Relaxed surfaces of Ba3Sb2O6 (P-1)

Miller indices refer to the conventional cell with roughly a = 6.2 Å, b = 9.8 Å, c = 12.2 Å, alpha = 105.2°, beta = 90.3°, gamma = 108.0°. A slab's termination, or an adsorbate's site, needn't be the most stable one. Unless it was free, the lattice is the bulk crystal's, which may come from another functional.

A (001) slab with O added as an adsorbate (9 Ba, 19 O and 6 Sb atoms), relaxed in r2SCAN with the first 20 atoms held:
34
Lattice="6.1663 0 0 -3.0256 9.3205 0 0 0 26.0706" pbc="T T F"
Ba 0.132 9.23 6.923
Sb -0.027 2.804 7.049
Sb 3.164 6.224 7.409
O 1.366 1.523 7.505
O -1.562 7.505 7.635
O 4.725 1.774 7.939
O 1.756 7.484 7.892
O 0.465 3.969 8.5
O 3.401 5.53 9.223
Ba -2.969 9.242 9.314
Ba 2.832 2.92 9.403
Ba 0.006 6.222 9.496
O 2.803 0.133 9.862
O 1.886 8.362 11.615
O 0.885 4.523 11.726
Sb 0.086 9.091 11.748
Sb -0.139 2.87 11.823
Ba 3.057 5.98 11.785
O -0.937 7.437 11.845
O 4.228 3.598 11.955
O 0.203 2.496 13.684
Ba -2.823 8.931 14.077
Ba 2.855 2.798 14.165
Ba -0.098 5.579 14.251
O 2.858 6.286 14.401
O 4.382 0.792 15.111
O -0.282 7.63 15.737
O 4.328 4.293 15.815
O 1.589 0.964 15.915
O 1.465 4.334 15.961
Sb 2.925 5.588 16.26
Sb 3.176 0.018 16.383
Ba -0.292 2.486 16.804
O 3.993 0.6 17.939

A (001) slab (9 Ba, 18 O and 6 Sb atoms), relaxed in r2SCAN with the first 20 atoms held:
33
Lattice="6.1663 0 0 -3.0256 9.3205 0 0 0 26.0706" pbc="T T F"
Ba 0.132 9.23 6.923
Sb -0.027 2.804 7.049
Sb 3.164 6.224 7.409
O 1.366 1.523 7.505
O -1.562 7.505 7.635
O 4.725 1.774 7.939
O 1.756 7.484 7.892
O 0.465 3.969 8.5
O 3.401 5.53 9.223
Ba -2.969 9.242 9.314
Ba 2.832 2.92 9.403
Ba 0.006 6.222 9.496
O 2.803 0.133 9.862
O 1.886 8.362 11.615
O 0.885 4.523 11.726
Sb 0.086 9.091 11.748
Sb -0.139 2.87 11.823
Ba 3.057 5.98 11.785
O -0.937 7.437 11.845
O 4.228 3.598 11.955
O 0.168 2.508 13.709
Ba -0.061 5.725 14.079
Ba -2.876 9.034 14.167
Ba 2.922 2.715 14.26
O 2.73 6.422 14.351
O -0.51 7.98 15.083
O 4.422 0.858 15.631
O 4.361 4.467 15.693
O 1.511 4.448 15.932
O 1.615 1.11 16.064
Sb 2.951 5.729 16.166
Sb -0.016 9.152 16.526
Ba -0.177 2.72 16.653
